Relaxed structures from a DFT study of gaseous IrCl; name: iridium monochloride

They can include metastable forms and fragments. An ion may have rearranged or come apart. Learned potentials proposed many of the starting structures.

The neutral form of IrCl (1 Cl and 1 Ir atoms, triplet), relaxed in ωB97X-D3(BJ):
2
pbc="F F F"
Ir 1.074 0 0.182
Cl -1.074 0 -0.182

The cation of IrCl (1 Cl and 1 Ir atoms, charge +1, quartet), relaxed in ωB97X-D3(BJ):
2
pbc="F F F"
Ir 1.05 -0.033 0.15
Cl -1.05 0.033 -0.15

The anion of IrCl (1 Cl and 1 Ir atoms, charge -1, quartet), relaxed in ωB97X-D3(BJ):
2
pbc="F F F"
Ir 1.172 -0.035 0.164
Cl -1.172 0.035 -0.164
